Relaxed surfaces of Mg2HgS3 (Cmc21)

Miller indices refer to the conventional cell with roughly a = 12.2 Å, b = 7.0 Å, c = 6.6 Å. A slab's termination, or an adsorbate's site, needn't be the most stable one. Unless it was free, the lattice is the bulk crystal's, which may come from another functional.

A (110) slab (4 Hg, 8 Mg and 12 S atoms), relaxed in r2SCAN:
24
Lattice="6.6224 0 0 0 7.0426 0 0 0 24.508" pbc="T T F"
S 2.409 0.341 7.077
S 5.921 3.076 7.124
Hg 3.652 2.363 7.552
Mg 0.202 0.944 7.651
Mg 3.231 6.334 9.114
S 2.415 4.046 9.246
Mg 6.585 4.179 9.181
S 5.7 6.47 9.152
S 2.506 0.589 11.106
S 5.698 3.064 11.205
Hg 6.538 0.634 11.312
Mg 3.237 2.938 11.254
Hg 3.227 6.395 13.196
S 2.387 3.965 13.303
Mg 6.548 4.091 13.254
S 5.817 6.44 13.402
Mg 3.274 2.851 15.327
S 5.726 2.983 15.262
S 2.389 0.559 15.356
Mg 6.542 0.696 15.394
Mg 3.513 6.085 16.857
Hg 0.341 4.667 16.956
S 2.61 3.953 17.384
S 5.721 6.688 17.431

A (100) slab (4 Hg, 8 Mg and 12 S atoms), relaxed in r2SCAN with the first 8 atoms held:
24
Lattice="6.6224 0 0 0 7.0459 0 0 0 24.4619" pbc="T T F"
Hg 3.315 2.304 11.204
S 5.89 2.278 11.204
Hg 0.004 4.742 11.204
S 2.579 4.767 11.204
S 2.451 1.117 13.316
Mg 0 1.173 13.258
Mg 3.311 5.873 13.258
S 5.762 5.929 13.316
S 5.792 2.305 7.123
S 2.48 4.741 7.123
Mg 3.503 2.662 7.563
Mg 0.192 4.384 7.563
S 2.423 1.134 9.094
Mg 6.575 1.171 9.097
Mg 3.264 5.875 9.097
S 5.735 5.912 9.094
S 5.774 2.331 15.225
Mg 3.311 2.422 15.245
Mg 0 4.624 15.245
S 2.463 4.715 15.225
Hg 0.364 0.673 16.885
Hg 3.675 6.373 16.885
S 2.608 1.453 17.389
S 5.919 5.593 17.389

A (010) slab (6 Hg, 12 Mg and 18 S atoms), relaxed in r2SCAN:
36
Lattice="6.6224 0 0 0 12.1962 0 0 0 22.6542" pbc="T T F"
S 5.772 2.204 6.99
S 5.772 9.992 6.99
S 5.986 6.098 7.11
Mg 3.563 2.045 7.772
Mg 3.563 10.151 7.772
Hg 6.418 0 7.879
Hg 3.716 6.098 7.869
S 2.461 0 8.336
Mg 6.572 4.073 8.305
Mg 6.572 8.123 8.305
S 2.412 4.021 8.542
S 2.412 8.176 8.542
S 5.812 0 10.632
S 5.665 3.999 10.625
S 5.665 8.197 10.625
Hg 3.278 0 10.868
Mg 3.212 4.082 10.885
Mg 3.212 8.115 10.885
Mg 6.523 2.016 11.769
Hg 6.589 6.098 11.786
Mg 6.523 10.18 11.769
S 2.354 2.099 12.029
S 2.501 6.098 12.022
S 2.354 10.097 12.029
S 5.723 2.077 14.113
S 5.723 10.119 14.113
Mg 3.261 2.025 14.349
S 5.772 6.098 14.318
Mg 3.261 10.171 14.349
Hg 0.404 0 14.786
Hg 3.107 6.098 14.775
Mg 0.252 4.053 14.882
Mg 0.252 8.143 14.882
S 2.675 0 15.545
S 2.461 3.894 15.664
S 2.461 8.302 15.664

A (310) slab (6 Hg, 12 Mg and 18 S atoms), relaxed in r2SCAN:
36
Lattice="6.6224 0 0 0 12.202 0 0 0 22.6174" pbc="T T F"
S 2.636 7.214 6.941
S 2.469 2.914 6.98
S 2.482 11.16 7.155
Mg 0.259 3.048 7.742
Hg 0.384 7.142 7.784
Mg 0.24 11.195 7.775
Hg 3.176 5.03 8.054
Mg 3.243 0.976 8.213
S 5.722 1.031 8.35
Mg 3.242 9.173 8.266
S 5.795 5.053 8.49
S 5.708 9.212 8.507
S 2.496 1.073 10.6
S 2.355 9.03 10.6
S 2.361 5.07 10.673
Mg 6.521 9.096 10.84
Hg 6.545 1.066 10.882
Mg 6.538 5.129 10.851
Hg 3.233 11.121 11.736
Mg 3.21 3.091 11.777
Mg 3.227 7.058 11.767
S 5.672 7.117 11.944
S 5.666 3.156 12.017
S 5.807 11.114 12.017
S 2.396 2.974 14.111
S 2.483 7.133 14.128
S 2.411 11.156 14.268
Mg 6.553 3.014 14.351
Mg 6.555 11.211 14.404
Hg 6.488 7.156 14.564
Mg 3.551 0.991 14.842
Hg 3.695 5.044 14.834
Mg 3.57 9.139 14.875
S 5.793 1.027 15.463
S 5.78 9.272 15.638
S 5.948 4.972 15.676
